Relaxed surfaces of MgGaPt4 (I4/mmm)

Miller indices refer to the conventional cell with roughly a = 4.0 Å, c = 22.1 Å. A slab's termination, or an adsorbate's site, needn't be the most stable one. Unless it was free, the lattice is the bulk crystal's, which may come from another functional.

A (001) slab with CO added as an adsorbate (CGa8Mg8OPt32), relaxed in r2SCAN with the first 28 atoms held:
50
Lattice="8.0252 0 0 0 8.0252 0 0 0 25.5863" pbc="T T F"
Ga 0 0 6.155
Ga 4.013 0 6.155
Ga 0 4.013 6.155
Ga 4.013 4.013 6.155
Pt 2.006 0 7.696
Pt 6.019 0 7.696
Pt 0 2.006 7.696
Pt 4.013 2.006 7.696
Pt 2.006 4.013 7.696
Pt 6.019 4.013 7.696
Pt 0 6.019 7.696
Pt 4.013 6.019 7.696
Mg 0 0 9.644
Mg 4.013 0 9.644
Pt 2.006 2.006 9.632
Pt 6.019 2.006 9.632
Mg 0 4.013 9.644
Mg 4.013 4.013 9.644
Pt 2.006 6.019 9.632
Pt 6.019 6.019 9.632
Pt 2.006 0 11.543
Pt 6.019 0 11.543
Pt 0 2.006 11.543
Pt 4.013 2.006 11.543
Pt 2.006 4.013 11.543
Pt 6.019 4.013 11.543
Pt 0 6.019 11.543
Pt 4.013 6.019 11.543
Mg 0.023 0.022 13.441
Mg 3.989 0.023 13.441
Mg 0.023 3.99 13.441
Mg 3.989 3.989 13.441
Pt 6.019 6.019 13.434
Pt 2.006 2.006 13.456
Pt 6.019 2.006 13.469
Pt 2.006 6.019 13.47
Pt 6.018 0.017 15.344
Pt 6.018 3.995 15.343
Pt 0.017 6.019 15.344
Pt 3.995 6.019 15.343
Pt 2.006 0.025 15.528
Pt 0.024 2.006 15.527
Pt 3.987 2.006 15.529
Pt 2.006 3.987 15.529
C 2.014 2.008 16.568
Ga 4.173 4.173 16.992
Ga 7.866 4.169 16.991
Ga 4.171 7.864 16.992
Ga 7.867 7.868 16.99
O 2.009 2.007 17.771

A (001) slab with CO added as an adsorbate (CGa8Mg8OPt32), relaxed in r2SCAN with the first 28 atoms held:
50
Lattice="8.0252 0 0 0 8.0252 0 0 0 25.5863" pbc="T T F"
Ga 0 0 6.155
Ga 4.013 0 6.155
Ga 0 4.013 6.155
Ga 4.013 4.013 6.155
Pt 2.006 0 7.696
Pt 6.019 0 7.696
Pt 0 2.006 7.696
Pt 4.013 2.006 7.696
Pt 2.006 4.013 7.696
Pt 6.019 4.013 7.696
Pt 0 6.019 7.696
Pt 4.013 6.019 7.696
Mg 0 0 9.644
Mg 4.013 0 9.644
Pt 2.006 2.006 9.632
Pt 6.019 2.006 9.632
Mg 0 4.013 9.644
Mg 4.013 4.013 9.644
Pt 2.006 6.019 9.632
Pt 6.019 6.019 9.632
Pt 2.006 0 11.543
Pt 6.019 0 11.543
Pt 0 2.006 11.543
Pt 4.013 2.006 11.543
Pt 2.006 4.013 11.543
Pt 6.019 4.013 11.543
Pt 0 6.019 11.543
Pt 4.013 6.019 11.543
Pt 2.049 2.006 13.427
Pt 6.001 2.006 13.426
Mg 4.029 4.033 13.429
Mg 0 4.069 13.432
Mg 0 7.968 13.432
Mg 4.027 8.003 13.429
Pt 1.923 6.019 13.522
Pt 6.035 6.019 13.485
Pt 0.015 2.006 15.209
Pt 6.044 0.019 15.4
Pt 4.038 2.005 15.392
Pt 2.057 4.012 15.375
Pt 6.043 3.991 15.4
Pt 4.025 6.017 15.411
Pt 2.055 8.024 15.378
Pt 0.017 6.017 15.77
Ga 4.033 0.014 16.93
Ga 4.032 3.993 16.931
Ga 0.175 0.352 16.97
Ga 0.193 3.646 16.981
C 7.084 5.989 17.391
O 6.583 5.996 18.43

A (001) slab with CO added as an adsorbate (CGa8Mg8OPt32), relaxed in r2SCAN with the first 28 atoms held:
50
Lattice="8.0252 0 0 0 8.0252 0 0 0 25.5863" pbc="T T F"
Ga 0 0 6.155
Ga 4.013 0 6.155
Ga 0 4.013 6.155
Ga 4.013 4.013 6.155
Pt 2.006 0 7.696
Pt 6.019 0 7.696
Pt 0 2.006 7.696
Pt 4.013 2.006 7.696
Pt 2.006 4.013 7.696
Pt 6.019 4.013 7.696
Pt 0 6.019 7.696
Pt 4.013 6.019 7.696
Mg 0 0 9.644
Mg 4.013 0 9.644
Pt 2.006 2.006 9.632
Pt 6.019 2.006 9.632
Mg 0 4.013 9.644
Mg 4.013 4.013 9.644
Pt 2.006 6.019 9.632
Pt 6.019 6.019 9.632
Pt 2.006 0 11.543
Pt 6.019 0 11.543
Pt 0 2.006 11.543
Pt 4.013 2.006 11.543
Pt 2.006 4.013 11.543
Pt 6.019 4.013 11.543
Pt 0 6.019 11.543
Pt 4.013 6.019 11.543
Mg 4.013 0 13.398
Mg 0 4.013 13.398
Mg 4.013 4.013 13.442
Mg 0 0 13.453
Pt 2.009 2.009 13.465
Pt 6.016 2.009 13.465
Pt 2.009 6.016 13.465
Pt 6.016 6.016 13.465
Pt 2.065 0 15.406
Pt 5.961 0 15.406
Pt 4.013 2.003 15.39
Pt 0 2.065 15.406
Pt 2.003 4.013 15.39
Pt 6.023 4.013 15.39
Pt 0 5.961 15.406
Pt 4.013 6.023 15.39
Ga 0 0 16.711
Ga 4.013 4.013 16.937
Ga 4.013 0 16.975
Ga 0 4.013 16.975
C 0 0 18.754
O 0 0 19.886
